Relaxed structures from a DFT study of O on C's site in SiC (F-43m)

They can include metastable forms and reference structures, such as a clean host or a free molecule. Learned potentials proposed many of the starting structures, and made any amorphous part.

A periodic cell (C127OSi128, charge +2), relaxed in HSE06:
256
Lattice="-8.6979 8.6979 8.6979 8.6979 -8.6979 8.6979 8.6979 8.6979 -8.6979" pbc="T T T"
Si 8.689 6.533 -6.515
Si 6.519 8.701 -6.521
C 5.436 7.611 -5.436
Si 4.349 4.351 -4.35
Si 8.698 4.35 -4.346
Si 6.523 6.525 -4.349
Si 4.348 8.695 -4.349
C 3.261 3.263 -3.262
C 7.611 3.261 -3.262
C 11.959 3.261 -3.261
C 5.438 5.436 -3.264
C 9.784 5.436 -3.261
C 3.261 7.61 -3.262
C 7.61 7.611 -3.262
C 5.434 9.788 -3.26
C 3.27 11.974 -3.247
Si 4.35 2.184 -2.176
Si 8.698 2.175 -2.176
Si 13.047 2.174 -2.173
Si 10.872 4.349 -2.172
Si 2.174 4.351 -2.175
Si 6.524 4.351 -2.175
Si 4.349 6.521 -2.175
Si 8.697 6.524 -2.173
Si 6.523 8.695 -2.174
Si 4.347 10.855 -2.173
C 3.261 1.09 -1.087
C 11.959 1.087 -1.087
C 1.086 3.263 -1.087
C 5.436 3.263 -1.087
C 9.783 3.26 -1.087
C 3.261 5.436 -1.087
C 7.61 5.436 -1.087
C 1.086 7.61 -1.087
C 5.436 7.61 -1.087
C 3.261 9.783 -1.087
C 1.101 11.974 -1.079
Si -0.009 0.009 0.009
Si 4.347 0.018 -0.002
Si 8.701 0 -0.001
Si 13.045 0.001 0
Si 2.173 2.184 0.001
Si 6.523 2.178 -0.001
Si 10.872 2.174 -0.002
Si 8.697 4.349 -0.002
Si -0.001 4.351 0
Si 4.349 4.351 0
Si 2.174 6.521 0
Si 6.524 6.522 0
Si 0 8.695 -0.001
Si 4.35 8.689 0.001
Si 2.176 10.855 -0.002
C 11.96 -1.085 1.089
C 1.088 1.086 1.086
C 5.434 1.085 1.086
C 9.784 1.087 1.088
C 14.134 1.088 1.088
C -1.088 3.261 1.088
C 3.261 3.263 1.088
C 7.61 3.261 1.088
C 11.959 3.261 1.086
C 1.085 5.436 1.089
C 5.438 5.437 1.089
C 9.784 5.436 1.086
C -1.087 7.611 1.088
C 3.261 7.61 1.088
C 7.611 7.611 1.088
C 1.088 9.788 1.086
C 5.435 9.786 1.086
C -1.085 11.961 1.086
C 3.253 11.974 1.073
C 1.102 14.126 1.073
C -1.087 16.307 1.086
Si 4.347 -2.176 2.192
Si 8.701 -2.175 2.174
Si 13.045 -2.174 2.175
Si 2.165 0.009 2.183
Si 6.523 0 2.175
Si 10.871 0 2.174
Si -0.003 2.178 2.177
Si 4.348 2.178 2.174
Si 8.695 2.172 2.171
Si 13.046 2.175 2.171
Si 6.523 4.348 2.174
Si 10.871 4.348 2.165
Si 2.174 4.351 2.175
Si 0 6.525 2.174
Si 4.349 6.522 2.175
Si 8.698 6.523 2.171
Si -2.172 8.701 2.171
Si 2.175 8.695 2.174
Si 6.526 8.694 2.177
Si -0.001 10.872 2.175
Si 4.358 10.864 2.183
Si 2.176 13.048 2.192
C 3.261 -3.262 3.264
C 11.959 -3.262 3.262
C 1.088 -1.088 3.261
C 5.434 -1.089 3.259
C 9.784 -1.087 3.261
C -1.088 1.088 3.262
C 3.263 1.083 3.257
C 7.61 1.087 3.261
C 11.961 1.092 3.266
C -3.264 3.263 3.264
C 1.086 3.261 3.262
C 5.436 3.261 3.261
C 9.786 3.263 3.263
C -1.092 5.434 3.266
C 3.261 5.436 3.262
C 7.615 5.438 3.266
C -3.263 7.61 3.263
C 1.086 7.611 3.261
C 5.436 7.611 3.262
C -1.087 9.786 3.261
C 3.259 9.79 3.257
C -3.261 11.959 3.261
C 1.088 11.961 3.259
C -1.083 14.132 3.257
Si 8.698 -4.35 4.349
Si 10.872 -2.176 4.348
Si 8.695 -0.004 4.346
Si -2.175 2.174 4.349
Si 2.173 2.175 4.349
Si 6.519 2.172 4.346
Si 10.863 2.166 4.34
Si 0.003 4.35 4.349
Si 4.347 4.349 4.348
Si 8.689 4.34 4.34
Si -2.166 6.533 4.34
Si 2.176 6.524 4.348
Si 6.52 6.523 4.349
Si -4.34 8.707 4.34
Si 0.003 8.701 4.346
Si 4.35 8.698 4.349
Si -2.172 10.876 4.346
Si 4.35 -4.35 4.358
Si 2.173 -2.173 4.358
Si 6.523 -2.175 4.352
Si -0.003 0.003 4.353
Si 4.348 0 4.352
Si 2.175 10.873 4.352
C 7.611 -5.437 5.436
C 5.436 -3.262 5.437
C 9.783 -3.261 5.434
C 3.261 -1.087 5.437
C 7.61 -1.087 5.436
C 1.086 1.088 5.436
C 5.436 1.087 5.436
C 9.786 1.088 5.437
C -1.09 3.263 5.438
C 3.262 3.26 5.434
C 7.611 3.263 5.437
C 1.088 5.436 5.436
C 5.435 5.436 5.436
C -1.088 7.609 5.437
C 3.261 7.612 5.434
C 7.613 7.609 5.438
C -3.263 9.784 5.437
C 1.086 9.785 5.436
C 5.436 9.785 5.436
C -3.277 5.428 5.451
C 9.799 5.444 5.451
C -5.445 7.596 5.451
Si 8.698 -6.52 6.524
Si 6.524 -4.349 6.525
Si 4.349 -2.174 6.526
Si 8.697 -2.176 6.523
Si 2.174 0.001 6.525
Si 6.523 0 6.522
Si 10.871 -0.009 6.522
Si 0.003 2.175 6.524
Si 4.347 2.174 6.523
Si 8.689 2.166 6.514
Si 2.176 4.349 6.523
Si 6.514 4.348 6.522
Si 10.805 4.282 6.456
Si -2.157 4.35 6.525
Si 0.009 6.525 6.522
Si 4.346 6.524 6.523
Si 8.68 6.522 6.525
Si -4.282 6.591 6.456
Si -6.522 8.716 6.525
Si -2.166 8.707 6.514
Si 2.176 8.699 6.523
Si 6.52 8.697 6.524
C 5.438 -5.438 7.61
C 3.261 -3.262 7.611
C 7.61 -3.262 7.611
C 1.085 -1.085 7.61
C 5.438 -1.085 7.611
C -1.092 1.092 7.608
C 3.261 1.087 7.611
C 7.615 1.092 7.613
C -3.277 3.276 7.602
C 1.088 3.261 7.611
C 5.435 3.261 7.611
O -5.436 5.436 7.611
C -1.085 5.436 7.611
C 3.261 5.436 7.611
C 7.608 5.436 7.611
C -7.596 7.596 7.602
C -3.277 7.596 7.619
C 1.088 7.611 7.611
C 5.435 7.611 7.611
C -1.092 9.781 7.613
Si 6.523 -6.523 8.699
Si 4.349 -4.349 8.696
Si 2.174 -2.174 8.696
Si 6.524 -2.174 8.696
Si 0 0 8.699
Si 4.349 0.001 8.696
Si -2.166 2.166 8.707
Si 2.176 2.174 8.698
Si 6.52 2.175 8.697
Si 0.009 4.348 8.699
Si 4.346 4.349 8.698
Si 8.68 4.35 8.696
Si -2.157 6.522 8.696
Si 2.176 6.524 8.698
Si 6.514 6.525 8.699
Si -4.282 4.282 8.765
Si -6.591 6.591 8.765
C 5.436 -3.262 9.784
C 3.261 -1.087 9.784
C 1.086 1.087 9.786
C 5.436 1.088 9.785
C -1.088 3.263 9.784
C 3.261 3.26 9.787
C -3.277 5.444 9.77
C 1.088 5.436 9.786
C 5.435 5.436 9.786
C -5.428 7.596 9.771
C -1.09 7.609 9.784
Si 6.523 -4.348 10.869
Si 4.35 -2.173 10.863
Si 2.175 0 10.869
Si 0.003 2.172 10.875
Si 4.35 2.175 10.872
Si -2.166 4.34 10.881
Si 2.176 4.349 10.873
Si 6.52 4.35 10.872
C 3.261 -3.262 11.957
C 1.088 -1.089 11.962
C -1.087 1.087 11.96
C 3.259 1.083 11.964
C -3.263 3.263 11.959
C 1.087 3.261 11.96
C -1.092 5.438 11.955
Si 4.347 -4.347 13.029
Si 2.176 -2.176 13.029
Si -0.001 0 13.046
Si 2.175 2.178 13.047
Si -2.172 2.172 13.051
C 1.088 1.085 14.136
C -1.083 1.083 16.306

A periodic cell (C127OSi128, charge +1, net moment 1 μB), relaxed in HSE06:
256
Lattice="-8.6979 8.6979 8.6979 8.6979 -8.6979 8.6979 8.6979 8.6979 -8.6979" pbc="T T T"
Si 8.694 6.531 -6.52
Si 6.521 8.699 -6.522
C 5.436 7.611 -5.436
Si 4.349 4.35 -4.349
Si 8.698 4.35 -4.347
Si 6.523 6.524 -4.349
Si 4.348 8.696 -4.349
C 3.261 3.262 -3.262
C 7.61 3.262 -3.262
C 11.959 3.262 -3.262
C 5.437 5.436 -3.263
C 9.785 5.436 -3.262
C 3.261 7.61 -3.262
C 7.61 7.611 -3.262
C 5.435 9.786 -3.261
C 3.269 11.969 -3.253
Si 4.349 2.179 -2.175
Si 8.698 2.175 -2.175
Si 13.047 2.174 -2.174
Si 6.523 4.35 -2.175
Si 10.872 4.349 -2.174
Si 2.174 4.35 -2.175
Si 4.349 6.522 -2.175
Si 8.697 6.524 -2.174
Si 2.174 8.693 -2.175
Si 6.523 8.696 -2.174
Si 4.351 10.863 -2.177
C 3.261 1.086 -1.087
C 11.959 1.087 -1.087
C 1.087 3.262 -1.087
C 5.436 3.262 -1.087
C 9.784 3.261 -1.087
C 3.261 5.436 -1.087
C 7.61 5.436 -1.087
C 1.087 7.61 -1.087
C 5.436 7.61 -1.087
C 3.261 9.786 -1.087
C 1.096 11.969 -1.08
Si -0.004 0.004 0.008
Si 4.351 0.009 0.002
Si 8.7 0 -0.001
Si 13.046 0 0
Si 2.174 2.179 0.001
Si 6.523 2.177 -0.001
Si 10.872 2.174 -0.001
Si -0.001 4.35 0
Si 8.697 4.349 -0.001
Si 4.349 4.35 0
Si 2.174 6.522 0
Si 6.523 6.523 0
Si 0 8.696 -0.001
Si 4.349 8.693 0.001
Si 2.172 10.863 0.002
C 7.61 -1.088 1.087
C 11.959 -1.086 1.088
C 1.088 1.087 1.086
C 5.435 1.086 1.087
C 9.784 1.087 1.087
C 14.134 1.087 1.087
C -1.088 3.262 1.087
C 3.261 3.262 1.087
C 7.61 3.261 1.087
C 11.959 3.262 1.087
C 1.086 5.436 1.088
C 5.437 5.436 1.088
C 9.785 5.436 1.087
C -1.087 7.611 1.087
C 3.261 7.61 1.087
C 7.61 7.611 1.087
C 1.088 9.786 1.086
C 5.435 9.785 1.086
C -1.087 11.96 1.086
C 3.254 11.968 1.078
C 1.096 14.126 1.078
Si 4.351 -2.173 2.184
Si 8.7 -2.175 2.174
Si 13.046 -2.174 2.175
Si 2.166 0.003 2.178
Si 6.522 -0.001 2.174
Si 10.871 0 2.174
Si -0.002 2.177 2.176
Si 4.348 2.177 2.174
Si 8.696 2.173 2.172
Si 13.046 2.175 2.172
Si 2.174 4.35 2.175
Si 6.523 4.348 2.174
Si 10.871 4.348 2.169
Si 0 6.524 2.174
Si 4.349 6.523 2.175
Si 8.698 6.523 2.172
Si -2.173 8.699 2.172
Si 2.175 8.696 2.174
Si 6.524 8.696 2.176
Si 0.001 10.873 2.173
Si 4.356 10.869 2.178
Si 2.172 13.045 2.184
C 3.261 -3.262 3.26
C 11.959 -3.262 3.262
C 1.088 -1.088 3.262
C 5.435 -1.088 3.261
C 9.784 -1.087 3.261
C -1.088 1.088 3.262
C 3.262 1.084 3.259
C 7.61 1.087 3.261
C 11.96 1.09 3.265
C -3.263 3.262 3.262
C 1.087 3.262 3.262
C 5.436 3.261 3.261
C 9.786 3.263 3.261
C -1.091 5.435 3.265
C 3.261 5.436 3.262
C 7.613 5.437 3.265
C 1.087 7.611 3.261
C 5.436 7.611 3.262
C -1.087 9.786 3.261
C 3.261 9.788 3.259
C -3.262 11.959 3.261
C 1.088 11.96 3.261
C -1.085 14.133 3.259
Si 8.698 -4.35 4.349
Si 10.872 -2.175 4.348
Si 8.696 -0.002 4.348
Si -2.176 2.175 4.35
Si 2.173 2.175 4.349
Si 6.521 2.173 4.348
Si 10.864 2.171 4.345
Si 0.002 4.35 4.349
Si 4.348 4.349 4.348
Si 8.694 4.341 4.345
Si -2.171 6.531 4.345
Si 2.175 6.524 4.348
Si 6.521 6.523 4.349
Si -4.342 8.701 4.345
Si 0.002 8.699 4.348
Si 4.349 8.698 4.349
Si -2.173 10.875 4.347
Si 4.349 -4.35 4.354
Si 2.174 -2.174 4.354
Si 6.523 -2.175 4.351
Si -0.002 0.001 4.351
Si 4.348 0 4.351
Si 2.175 10.873 4.351
C 7.61 -5.437 5.436
C 5.436 -3.262 5.436
C 9.784 -3.262 5.435
C 3.261 -1.087 5.436
C 7.61 -1.087 5.436
C 1.087 1.087 5.436
C 5.436 1.087 5.436
C 9.786 1.087 5.437
C -1.088 3.262 5.437
C 3.262 3.261 5.435
C 7.61 3.263 5.437
C -3.271 5.429 5.445
C 1.087 5.436 5.436
C 5.436 5.436 5.436
C 9.794 5.444 5.445
C -5.444 7.602 5.445
C -1.087 7.609 5.437
C 3.261 7.612 5.435
C 7.611 7.61 5.437
C -3.263 9.785 5.437
C 1.087 9.785 5.436
C 5.436 9.785 5.436
Si 8.698 -6.521 6.524
Si 6.523 -4.349 6.524
Si 4.349 -2.174 6.524
Si 8.697 -2.175 6.523
Si 2.174 0 6.524
Si 6.523 0 6.523
Si 0.002 2.175 6.524
Si 4.348 2.174 6.523
Si 8.694 2.171 6.516
Si -2.165 4.347 6.521
Si 2.175 4.349 6.523
Si 6.518 4.348 6.523
Si 10.803 4.28 6.454
Si 0.005 6.524 6.523
Si 4.348 6.524 6.523
Si 8.688 6.525 6.521
Si -4.28 6.592 6.454
Si -2.171 8.701 6.516
Si 2.175 8.698 6.523
Si 6.521 8.698 6.524
C 5.437 -5.437 7.61
C 3.261 -3.262 7.611
C 7.61 -3.262 7.611
C 1.086 -1.086 7.61
C 5.437 -1.086 7.611
C -1.09 1.09 7.61
C 3.261 1.087 7.611
C 7.613 1.09 7.611
C -3.271 3.27 7.603
C 1.087 3.262 7.61
C 5.436 3.262 7.611
O -5.437 5.437 7.61
C -1.089 5.436 7.611
C 3.261 5.436 7.611
C 7.612 5.436 7.611
C -7.602 7.602 7.603
C -3.271 7.602 7.618
C 1.087 7.611 7.611
C 5.436 7.611 7.61
C -1.091 9.782 7.611
Si 6.523 -6.523 8.699
Si 4.349 -4.349 8.697
Si 2.174 -2.174 8.697
Si 6.523 -2.174 8.697
Si 0 0 8.699
Si 4.349 0 8.697
Si -2.171 2.171 8.706
Si 2.175 2.174 8.698
Si 6.521 2.175 8.697
Si 0.005 4.348 8.698
Si 4.348 4.349 8.698
Si 8.688 4.347 8.7
Si -2.165 6.525 8.7
Si 2.175 6.524 8.698
Si 6.518 6.524 8.698
Si -4.279 4.279 8.768
Si -6.593 6.593 8.767
C 5.436 -3.262 9.785
C 3.261 -1.087 9.785
C 1.087 1.087 9.785
C 5.436 1.087 9.785
C -1.087 3.263 9.784
C 3.261 3.261 9.786
C -3.271 5.444 9.776
C 1.087 5.436 9.785
C 5.436 5.436 9.785
C -5.429 7.602 9.776
C 7.61 7.61 9.784
Si 6.523 -4.348 10.87
Si 4.349 -2.174 10.867
Si 2.175 0 10.87
Si 0.002 2.173 10.874
Si 4.349 2.175 10.872
Si -2.171 4.341 10.876
Si 2.175 4.349 10.873
Si 6.521 4.35 10.872
C 3.261 -3.262 11.961
C 1.088 -1.088 11.96
C 5.435 -1.088 11.959
C -1.087 1.087 11.96
C 3.261 1.084 11.962
C -3.263 3.263 11.96
C 1.087 3.261 11.96
C -1.091 5.437 11.957
Si 4.351 -4.351 13.037
Si 2.172 -2.173 13.037
Si 0.001 -0.001 13.048
Si -2.173 2.173 13.049
Si 2.175 2.177 13.047
C 1.088 1.086 14.135
Si 2.172 0.009 15.219
C -1.085 1.084 16.308

A periodic cell (C127OSi128), relaxed in HSE06:
256
Lattice="-8.6979 8.6979 8.6979 8.6979 -8.6979 8.6979 8.6979 8.6979 -8.6979" pbc="T T T"
Si 6.523 8.697 -6.524
C 5.438 7.61 -5.438
Si 8.699 4.35 -4.351
Si 6.526 6.525 -4.353
Si 4.35 4.35 -4.35
Si 6.518 10.875 -4.346
Si 4.35 13.041 -4.348
C 3.262 3.262 -3.262
C 7.612 3.263 -3.264
C 11.959 3.262 -3.262
C 5.439 5.436 -3.264
C 9.785 5.436 -3.262
C 3.263 7.61 -3.262
C 7.611 7.611 -3.262
C 5.436 9.785 -3.261
Si 4.349 2.177 -2.175
Si 8.7 2.177 -2.175
Si 13.047 2.174 -2.174
Si 10.872 4.349 -2.173
Si 2.174 4.35 -2.175
Si 6.524 4.35 -2.176
Si 4.35 6.525 -2.177
Si 8.697 6.524 -2.174
Si 6.52 8.698 -2.176
Si 4.35 10.874 -2.18
C 3.263 1.086 -1.086
C 7.614 1.09 -1.087
C 11.96 1.087 -1.087
C 1.087 3.262 -1.087
C 5.435 3.263 -1.089
C 9.786 3.262 -1.087
C 3.26 5.437 -1.089
C 7.61 5.437 -1.087
C 11.958 5.435 -1.087
C 1.087 7.61 -1.085
C 5.435 7.612 -1.088
C 3.259 9.792 -1.089
Si 4.358 0.014 0.009
Si 8.702 0.001 -0.001
Si 13.048 -0.002 0
Si 2.174 2.177 0.001
Si 6.525 2.179 -0.001
Si 10.873 2.175 0.001
Si -0.001 4.35 0.001
Si 8.698 4.35 0.001
Si 4.347 4.351 -0.002
Si 2.172 6.525 0.001
Si 6.521 6.525 0
Si 4.346 8.699 -0.002
Si 2.168 10.874 0.002
Si 0.001 13.041 0.002
C 3.275 -1.076 1.098
C 7.617 -1.083 1.091
C 1.089 1.088 1.087
C 5.44 1.094 1.091
C 9.786 1.085 1.084
C 14.135 1.086 1.087
C -1.087 3.262 1.088
C 3.26 3.263 1.087
C 7.608 3.263 1.084
C 11.961 3.262 1.087
C 1.084 5.436 1.09
C 5.432 5.437 1.083
C 9.785 5.438 1.087
C -1.089 7.61 1.089
C 3.261 7.612 1.086
C 7.609 7.612 1.087
C 1.088 9.785 1.087
C 5.433 9.788 1.084
C -1.088 11.961 1.087
C 3.261 11.985 1.066
C 1.112 14.133 1.066
C -1.085 16.306 1.084
Si 4.358 -2.165 2.188
Si 8.702 -2.175 2.176
Si 13.048 -2.174 2.173
Si 2.172 0.008 2.182
Si 6.526 0.002 2.177
Si 10.872 -0.006 2.169
Si -0.002 2.176 2.176
Si 4.348 2.179 2.176
Si 8.697 2.174 2.167
Si 13.044 2.172 2.174
Si 6.517 4.349 2.169
Si 10.869 4.346 2.171
Si 2.173 4.35 2.176
Si -0.004 6.525 2.177
Si 4.349 6.525 2.173
Si 8.696 6.521 2.174
Si -2.176 8.697 2.174
Si 2.173 8.698 2.172
Si 6.522 8.698 2.174
Si 0.002 10.875 2.169
Si 4.355 10.881 2.166
Si 2.174 13.046 2.175
Si 0.008 15.228 2.166
C 9.782 3.259 3.246
C 3.263 -3.26 3.26
C 7.614 -3.261 3.265
C 11.96 -3.262 3.262
C 1.089 -1.087 3.262
C 5.44 -1.083 3.268
C 9.786 -1.09 3.259
C -1.088 1.088 3.262
C 3.262 1.09 3.265
C 7.611 1.088 3.262
C 11.956 1.078 3.252
C -3.262 3.263 3.261
C 1.085 3.263 3.263
C 5.433 3.263 3.259
C -1.096 5.437 3.27
C 3.261 5.437 3.262
C 7.601 5.433 3.252
C 11.957 5.434 3.268
C -3.265 7.608 3.264
C 1.087 7.611 3.262
C 5.435 7.612 3.26
C -1.087 9.786 3.261
C 3.262 9.793 3.253
C -3.262 11.96 3.262
C 1.089 11.962 3.258
C -1.079 14.134 3.253
Si 10.873 -2.173 4.349
Si -0.002 0.001 4.35
Si 8.697 -0.007 4.348
Si 13.044 0 4.347
Si 6.516 2.174 4.348
Si 10.853 2.166 4.34
Si 4.35 4.35 4.349
Si 8.689 4.33 4.34
Si 2.175 6.524 4.348
Si 6.523 6.521 4.347
Si 0.001 8.699 4.347
Si 4.35 8.701 4.345
Si -2.174 10.873 4.347
Si 2.175 10.874 4.347
Si 4.349 -4.349 4.352
Si 8.7 -4.35 4.352
Si 2.174 -2.174 4.352
Si 6.525 -2.175 4.354
Si 4.348 0.001 4.354
Si 2.174 2.177 4.352
Si -0.002 4.35 4.351
Si -2.183 6.53 4.357
Si 10.866 6.525 4.35
Si -4.343 8.69 4.357
Si 8.7 8.693 4.351
C 7.612 -5.438 5.437
C 5.435 -3.263 5.437
C 9.786 -3.262 5.437
C 3.26 -1.088 5.437
C 7.608 -1.09 5.437
C 1.085 1.089 5.437
C 5.433 1.085 5.437
C 9.782 1.071 5.433
C 11.981 3.232 5.407
C -1.091 3.264 5.438
C 3.261 3.262 5.437
C 7.595 3.259 5.433
C 1.087 5.436 5.436
C 5.435 5.438 5.436
C 9.755 5.458 5.407
C -1.087 7.611 5.438
C 3.261 7.614 5.434
C 7.61 7.61 5.437
C -3.262 9.785 5.438
C 1.088 9.787 5.434
C 5.436 9.786 5.436
C -3.283 5.436 5.462
C -5.437 7.59 5.462
Si 10.636 4.113 6.287
Si 8.699 -6.525 6.525
Si 6.524 -4.35 6.525
Si 4.347 -2.176 6.525
Si 8.698 -2.173 6.524
Si 2.173 0.001 6.525
Si 6.517 -0.006 6.524
Si 10.869 -0.004 6.521
Si -0.002 2.176 6.525
Si 4.35 2.175 6.524
Si 8.689 2.166 6.505
Si -2.174 4.348 6.523
Si 2.175 4.349 6.523
Si 6.52 4.346 6.52
Si 0.002 6.524 6.523
Si 4.35 6.525 6.521
Si 8.699 6.525 6.518
Si -4.294 6.578 6.513
Si -6.524 8.699 6.523
Si -2.167 8.706 6.521
Si 2.175 8.699 6.522
Si 6.523 8.695 6.522
C 5.439 -5.439 7.611
C 7.61 -3.262 7.611
C 1.084 -1.084 7.611
C 5.432 -1.092 7.611
C -1.096 1.095 7.611
C 3.261 1.087 7.611
C 7.601 1.078 7.608
C 9.755 3.232 7.632
C -3.283 3.287 7.61
C 1.087 3.262 7.611
C 5.435 3.262 7.612
C -1.089 5.438 7.612
C 3.262 5.435 7.609
C 7.617 5.434 7.609
C -7.585 7.59 7.61
C -3.251 7.622 7.624
C 1.088 7.61 7.609
C 5.437 7.61 7.61
O -5.269 5.604 7.778
Si 6.526 -6.527 8.699
Si 4.35 -4.351 8.699
Si 2.172 -2.173 8.699
Si 6.521 -2.174 8.699
Si -0.004 0.003 8.699
Si 4.349 -0.002 8.699
Si 8.696 0 8.695
Si -2.183 2.183 8.704
Si 2.175 2.174 8.699
Si 6.523 2.172 8.695
Si 0.002 4.349 8.698
Si 4.35 4.347 8.699
Si -2.161 6.533 8.707
Si 2.176 6.522 8.696
Si 6.524 6.521 8.695
Si -8.69 8.69 8.704
Si -4.294 4.338 8.753
Si -6.534 6.578 8.753
C 5.435 -3.262 9.786
C 3.261 -1.088 9.786
C 1.087 1.088 9.785
C 5.435 1.086 9.787
C -1.087 3.264 9.785
C 3.261 3.259 9.788
C -3.251 5.45 9.796
C 1.088 5.435 9.785
C 5.437 5.436 9.784
C 3.262 7.606 9.781
Si 6.52 -4.35 10.872
Si 4.346 -2.177 10.873
Si 2.173 -0.003 10.872
Si 0.001 2.173 10.873
Si 4.35 2.171 10.875
Si -2.167 4.347 10.88
Si 2.175 4.348 10.873
Si 6.523 4.348 10.869
C 1.088 -1.087 11.959
C -1.087 1.086 11.96
C 3.262 1.079 11.968
C -3.262 3.264 11.96
C 1.088 3.26 11.961
Si -2.174 2.173 13.048
Si 2.175 2.173 13.049
C 1.089 1.084 14.136
C -1.079 1.079 16.309
